Relaxed structures from a DFT study of SiICH3 adsorbed on Si-terminated tetragonal WSi2(112)

They can include metastable forms and reference structures, such as a clean host or a free molecule. Learned potentials proposed many of the starting structures, and made any amorphous part.

A slab (CH3ISi61W24), relaxed in rev-vdW-DF2 with the first 48 atoms held:
90
Lattice="12.8777 0 0 -3.2607 9.6582 0 0 0 25" pbc="T T F"
Si 3.079 3.092 6
Si 9.518 3.092 6
Si -0.154 6.311 6
Si 6.285 6.311 6
Si 3.051 9.531 6
Si 9.49 9.531 6
Si 5.51 2.3 6.67
Si 11.949 2.3 6.67
Si 2.276 5.519 6.67
Si 8.715 5.519 6.67
Si -0.957 8.739 6.67
Si 5.482 8.739 6.67
W 1.479 1.485 7.322
W 7.918 1.485 7.322
W 4.685 4.705 7.322
W 11.124 4.705 7.322
W 1.451 7.924 7.322
W 7.89 7.924 7.322
Si 3.887 0.671 7.973
Si 10.326 0.671 7.973
Si 0.654 3.89 7.973
Si 7.093 3.89 7.973
Si 3.86 7.109 7.973
Si 10.299 7.109 7.973
Si 3.085 3.098 8.643
Si 9.524 3.098 8.643
Si -0.148 6.317 8.643
Si 6.29 6.317 8.643
Si 3.057 9.537 8.643
Si 9.496 9.537 8.643
W 5.493 2.283 9.294
W 11.932 2.283 9.294
W 2.26 5.503 9.294
W 8.699 5.503 9.294
W -0.973 8.722 9.294
W 5.465 8.722 9.294
Si 1.462 1.468 9.946
Si 7.901 1.468 9.946
Si 4.668 4.688 9.946
Si 11.107 4.688 9.946
Si 1.435 7.907 9.946
Si 7.874 7.907 9.946
Si 3.893 0.676 10.616
Si 10.332 0.676 10.616
Si 0.66 3.896 10.616
Si 7.099 3.896 10.616
Si 3.866 7.115 10.616
Si 10.304 7.115 10.616
W 3.078 3.085 11.269
W 9.514 3.085 11.272
W -0.158 6.317 11.279
W 6.281 6.306 11.272
W 3.049 9.528 11.28
W 9.491 9.526 11.275
Si 5.489 2.303 11.887
Si 11.949 2.294 11.88
Si 2.269 5.522 11.884
Si 8.705 5.514 11.874
Si -0.954 8.743 11.922
Si 5.474 8.732 11.882
Si 7.933 1.456 12.709
Si 1.466 1.442 12.775
Si 4.682 4.673 12.753
Si 11.107 4.664 12.757
Si 1.424 7.904 12.77
Si 7.872 7.886 12.759
W 3.931 0.726 13.237
W 10.357 0.704 13.184
W 0.685 3.92 13.179
W 7.137 3.936 13.181
W 3.888 7.143 13.18
W 10.307 7.13 13.165
Si 9.533 3.045 13.89
Si 3.093 3.059 13.862
Si -0.136 6.234 13.881
Si 6.287 6.257 13.89
Si 3.053 9.441 13.916
Si 9.497 9.482 13.892
Si 5.905 2.121 14.354
Si -0.723 2.214 14.389
Si 2.542 5.389 14.399
Si 8.951 5.419 14.375
Si 5.737 8.615 14.385
Si -0.824 8.453 14.508
Si 3.485 0.389 15.753
H 1.567 1.824 16.388
C 2.479 1.485 16.904
H 3.071 2.368 17.194
I 2.065 9.093 17.199
H 2.198 0.935 17.812

A slab (CH3ISi61W24), relaxed in rev-vdW-DF2 with the first 48 atoms held:
90
Lattice="12.8777 0 0 -3.2607 9.6582 0 0 0 25" pbc="T T F"
Si 3.079 3.092 6
Si 9.518 3.092 6
Si -0.154 6.311 6
Si 6.285 6.311 6
Si 3.051 9.531 6
Si 9.49 9.531 6
Si 5.51 2.3 6.67
Si 11.949 2.3 6.67
Si 2.276 5.519 6.67
Si 8.715 5.519 6.67
Si -0.957 8.739 6.67
Si 5.482 8.739 6.67
W 1.479 1.485 7.322
W 7.918 1.485 7.322
W 4.685 4.705 7.322
W 11.124 4.705 7.322
W 1.451 7.924 7.322
W 7.89 7.924 7.322
Si 3.887 0.671 7.973
Si 10.326 0.671 7.973
Si 0.654 3.89 7.973
Si 7.093 3.89 7.973
Si 3.86 7.109 7.973
Si 10.299 7.109 7.973
Si 3.085 3.098 8.643
Si 9.524 3.098 8.643
Si -0.148 6.317 8.643
Si 6.29 6.317 8.643
Si 3.057 9.537 8.643
Si 9.496 9.537 8.643
W 5.493 2.283 9.294
W 11.932 2.283 9.294
W 2.26 5.503 9.294
W 8.699 5.503 9.294
W -0.973 8.722 9.294
W 5.465 8.722 9.294
Si 1.462 1.468 9.946
Si 7.901 1.468 9.946
Si 4.668 4.688 9.946
Si 11.107 4.688 9.946
Si 1.435 7.907 9.946
Si 7.874 7.907 9.946
Si 3.893 0.676 10.616
Si 10.332 0.676 10.616
Si 0.66 3.896 10.616
Si 7.099 3.896 10.616
Si 3.866 7.115 10.616
Si 10.304 7.115 10.616
W 3.075 3.086 11.273
W 9.517 3.086 11.269
W -0.159 6.307 11.271
W 6.28 6.317 11.274
W 3.054 9.525 11.277
W 9.489 9.53 11.279
Si 5.511 2.295 11.879
Si 11.928 2.302 11.89
Si 2.264 5.514 11.873
Si 8.708 5.523 11.881
Si -0.964 8.734 11.884
Si 5.489 8.742 11.918
Si 1.492 1.464 12.719
Si 7.913 1.447 12.779
Si 4.67 4.667 12.758
Si 11.114 4.668 12.758
Si 1.433 7.887 12.757
Si 7.861 7.896 12.781
W 3.921 0.705 13.185
W 10.375 0.716 13.24
W 0.695 3.938 13.181
W 7.122 3.924 13.173
W 3.865 7.127 13.161
W 10.327 7.139 13.182
Si 3.093 3.047 13.892
Si 9.524 3.048 13.884
Si -0.153 6.259 13.889
Si 6.298 6.258 13.883
Si 3.059 9.495 13.889
Si 9.515 9.466 13.879
Si -0.581 2.159 14.372
Si 5.713 2.232 14.389
Si 2.503 5.424 14.373
Si 8.959 5.395 14.392
Si -0.697 8.615 14.391
Si 5.522 8.52 14.506
Si 10.071 0.251 15.771
H 8.477 8.203 16.469
C 8.021 9.08 16.956
H 12.08 0.12 17.25
I 8.752 1.866 17.173
H 7.491 8.754 17.861

A slab (CH3ISi61W24), relaxed in rev-vdW-DF2 with the first 48 atoms held:
90
Lattice="12.8777 0 0 -3.2607 9.6582 0 0 0 25" pbc="T T F"
Si 3.079 3.092 6
Si 9.518 3.092 6
Si -0.154 6.311 6
Si 6.285 6.311 6
Si 3.051 9.531 6
Si 9.49 9.531 6
Si 5.51 2.3 6.67
Si 11.949 2.3 6.67
Si 2.276 5.519 6.67
Si 8.715 5.519 6.67
Si -0.957 8.739 6.67
Si 5.482 8.739 6.67
W 1.479 1.485 7.322
W 7.918 1.485 7.322
W 4.685 4.705 7.322
W 11.124 4.705 7.322
W 1.451 7.924 7.322
W 7.89 7.924 7.322
Si 3.887 0.671 7.973
Si 10.326 0.671 7.973
Si 0.654 3.89 7.973
Si 7.093 3.89 7.973
Si 3.86 7.109 7.973
Si 10.299 7.109 7.973
Si 3.085 3.098 8.643
Si 9.524 3.098 8.643
Si -0.148 6.317 8.643
Si 6.29 6.317 8.643
Si 3.057 9.537 8.643
Si 9.496 9.537 8.643
W 5.493 2.283 9.294
W 11.932 2.283 9.294
W 2.26 5.503 9.294
W 8.699 5.503 9.294
W -0.973 8.722 9.294
W 5.465 8.722 9.294
Si 1.462 1.468 9.946
Si 7.901 1.468 9.946
Si 4.668 4.688 9.946
Si 11.107 4.688 9.946
Si 1.435 7.907 9.946
Si 7.874 7.907 9.946
Si 3.893 0.676 10.616
Si 10.332 0.676 10.616
Si 0.66 3.896 10.616
Si 7.099 3.896 10.616
Si 3.866 7.115 10.616
Si 10.304 7.115 10.616
W 3.082 3.079 11.269
W 9.519 3.086 11.266
W -0.156 6.314 11.277
W 6.283 6.308 11.272
W 3.046 9.532 11.278
W 9.481 9.528 11.27
Si 11.94 2.299 11.881
Si 2.276 5.514 11.883
Si 8.713 5.519 11.877
Si 5.476 8.729 11.879
Si -0.981 8.752 11.857
Si 5.498 2.288 11.956
Si 7.931 1.479 12.671
Si 1.456 7.896 12.749
Si 1.446 1.453 12.769
Si 4.688 4.67 12.757
Si 11.099 4.667 12.766
Si 7.868 7.884 12.765
W 3.892 0.708 13.239
W 10.343 0.701 13.181
W 0.68 3.922 13.175
W 7.139 3.914 13.178
W 3.895 7.143 13.181
W 10.318 7.14 13.182
Si 3.07 3.074 13.849
Si 9.523 3.04 13.889
Si -0.134 6.23 13.892
Si 6.287 6.245 13.895
Si 3.051 9.481 13.889
Si 9.484 9.492 13.889
Si -0.71 8.54 14.31
Si -0.738 2.219 14.393
Si 2.504 5.425 14.401
Si 8.897 5.429 14.367
Si 5.702 8.627 14.38
Si 5.97 2.144 14.607
Si 4.197 1.142 15.759
H 2.734 2.966 16.696
C 3.017 1.946 16.997
H 2.099 1.342 17.073
I 1.798 8.789 17.089
H 3.494 1.983 17.987

A slab (CH3ISi61W24), relaxed in rev-vdW-DF2 with the first 48 atoms held:
90
Lattice="12.8777 0 0 -3.2607 9.6582 0 0 0 25" pbc="T T F"
Si 3.079 3.092 6
Si 9.518 3.092 6
Si -0.154 6.311 6
Si 6.285 6.311 6
Si 3.051 9.531 6
Si 9.49 9.531 6
Si 5.51 2.3 6.67
Si 11.949 2.3 6.67
Si 2.276 5.519 6.67
Si 8.715 5.519 6.67
Si -0.957 8.739 6.67
Si 5.482 8.739 6.67
W 1.479 1.485 7.322
W 7.918 1.485 7.322
W 4.685 4.705 7.322
W 11.124 4.705 7.322
W 1.451 7.924 7.322
W 7.89 7.924 7.322
Si 3.887 0.671 7.973
Si 10.326 0.671 7.973
Si 0.654 3.89 7.973
Si 7.093 3.89 7.973
Si 3.86 7.109 7.973
Si 10.299 7.109 7.973
Si 3.085 3.098 8.643
Si 9.524 3.098 8.643
Si -0.148 6.317 8.643
Si 6.29 6.317 8.643
Si 3.057 9.537 8.643
Si 9.496 9.537 8.643
W 5.493 2.283 9.294
W 11.932 2.283 9.294
W 2.26 5.503 9.294
W 8.699 5.503 9.294
W -0.973 8.722 9.294
W 5.465 8.722 9.294
Si 1.462 1.468 9.946
Si 7.901 1.468 9.946
Si 4.668 4.688 9.946
Si 11.107 4.688 9.946
Si 1.435 7.907 9.946
Si 7.874 7.907 9.946
Si 3.893 0.676 10.616
Si 10.332 0.676 10.616
Si 0.66 3.896 10.616
Si 7.099 3.896 10.616
Si 3.866 7.115 10.616
Si 10.304 7.115 10.616
W 3.069 3.091 11.273
W 9.526 3.087 11.287
W -0.151 6.302 11.265
W 6.299 6.321 11.331
W 3.042 9.531 11.269
W 9.487 9.532 11.273
Si 5.496 2.297 11.878
Si 11.941 2.289 11.881
Si 2.27 5.51 11.881
Si 8.7 5.521 11.926
Si -0.958 8.738 11.873
Si 5.483 8.73 11.878
Si 1.456 1.455 12.743
Si 7.866 1.469 12.736
Si 11.135 4.681 12.697
Si 7.899 7.924 12.727
Si 4.637 4.673 12.758
Si 1.42 7.897 12.754
W 3.911 0.701 13.188
W 10.351 0.703 13.18
W 0.676 3.918 13.186
W 7.106 3.901 13.163
W 3.883 7.145 13.177
W 10.354 7.133 13.154
Si 9.486 3.03 13.896
Si 3.046 3.095 13.893
Si -0.173 6.296 13.882
Si 6.176 6.255 13.942
Si 2.992 9.541 13.88
Si 9.467 9.468 13.91
Si 12.116 2.224 14.386
Si 5.474 2.449 14.383
Si 2.252 5.654 14.397
Si -0.931 8.784 14.37
Si 5.343 8.981 14.361
Si 9.066 5.344 14.457
Si 7.487 6.204 15.928
H 6.31 4.202 16.818
I 8.156 8.307 17.145
C 6.562 5.192 17.223
H 5.637 5.71 17.515
H 7.195 5.076 18.114

A slab (CH3ISi61W24), relaxed in rev-vdW-DF2 with the first 48 atoms held:
90
Lattice="12.8777 0 0 -3.2607 9.6582 0 0 0 25" pbc="T T F"
Si 3.079 3.092 6
Si 9.518 3.092 6
Si -0.154 6.311 6
Si 6.285 6.311 6
Si 3.051 9.531 6
Si 9.49 9.531 6
Si 5.51 2.3 6.67
Si 11.949 2.3 6.67
Si 2.276 5.519 6.67
Si 8.715 5.519 6.67
Si -0.957 8.739 6.67
Si 5.482 8.739 6.67
W 1.479 1.485 7.322
W 7.918 1.485 7.322
W 4.685 4.705 7.322
W 11.124 4.705 7.322
W 1.451 7.924 7.322
W 7.89 7.924 7.322
Si 3.887 0.671 7.973
Si 10.326 0.671 7.973
Si 0.654 3.89 7.973
Si 7.093 3.89 7.973
Si 3.86 7.109 7.973
Si 10.299 7.109 7.973
Si 3.085 3.098 8.643
Si 9.524 3.098 8.643
Si -0.148 6.317 8.643
Si 6.29 6.317 8.643
Si 3.057 9.537 8.643
Si 9.496 9.537 8.643
W 5.493 2.283 9.294
W 11.932 2.283 9.294
W 2.26 5.503 9.294
W 8.699 5.503 9.294
W -0.973 8.722 9.294
W 5.465 8.722 9.294
Si 1.462 1.468 9.946
Si 7.901 1.468 9.946
Si 4.668 4.688 9.946
Si 11.107 4.688 9.946
Si 1.435 7.907 9.946
Si 7.874 7.907 9.946
Si 3.893 0.676 10.616
Si 10.332 0.676 10.616
Si 0.66 3.896 10.616
Si 7.099 3.896 10.616
Si 3.866 7.115 10.616
Si 10.304 7.115 10.616
W 3.077 3.091 11.278
W 9.52 3.087 11.277
W -0.155 6.306 11.269
W 6.281 6.305 11.272
W 3.047 9.527 11.271
W 9.486 9.536 11.274
Si 5.502 2.295 11.884
Si 11.955 2.303 11.918
Si 2.256 5.521 11.889
Si 8.716 5.514 11.88
Si -0.965 8.743 11.881
Si 5.47 8.733 11.872
Si 4.697 4.684 12.719
Si 7.899 1.449 12.758
Si 1.449 1.457 12.783
Si 11.119 4.666 12.778
Si 1.442 7.889 12.757
Si 7.875 7.887 12.76
W 3.915 0.699 13.182
W 10.331 0.689 13.16
W 0.704 3.936 13.239
W 7.126 3.924 13.185
W 10.326 7.143 13.174
W 3.901 7.158 13.181
Si 3.104 3.028 13.878
Si 9.526 3.057 13.888
Si -0.148 6.268 13.884
Si 6.299 6.269 13.89
Si 3.053 9.479 13.888
Si 9.503 9.479 13.882
Si 5.765 2.178 14.392
Si 2.623 5.381 14.371
Si 8.917 5.451 14.389
Si -0.713 8.614 14.393
Si 5.705 8.647 14.374
Si 11.985 2.084 14.506
Si 0.402 3.467 15.771
H 2.055 1.744 16.466
C 1.608 2.626 16.953
H 2.412 3.318 17.246
I -0.897 5.092 17.178
H 1.075 2.305 17.859
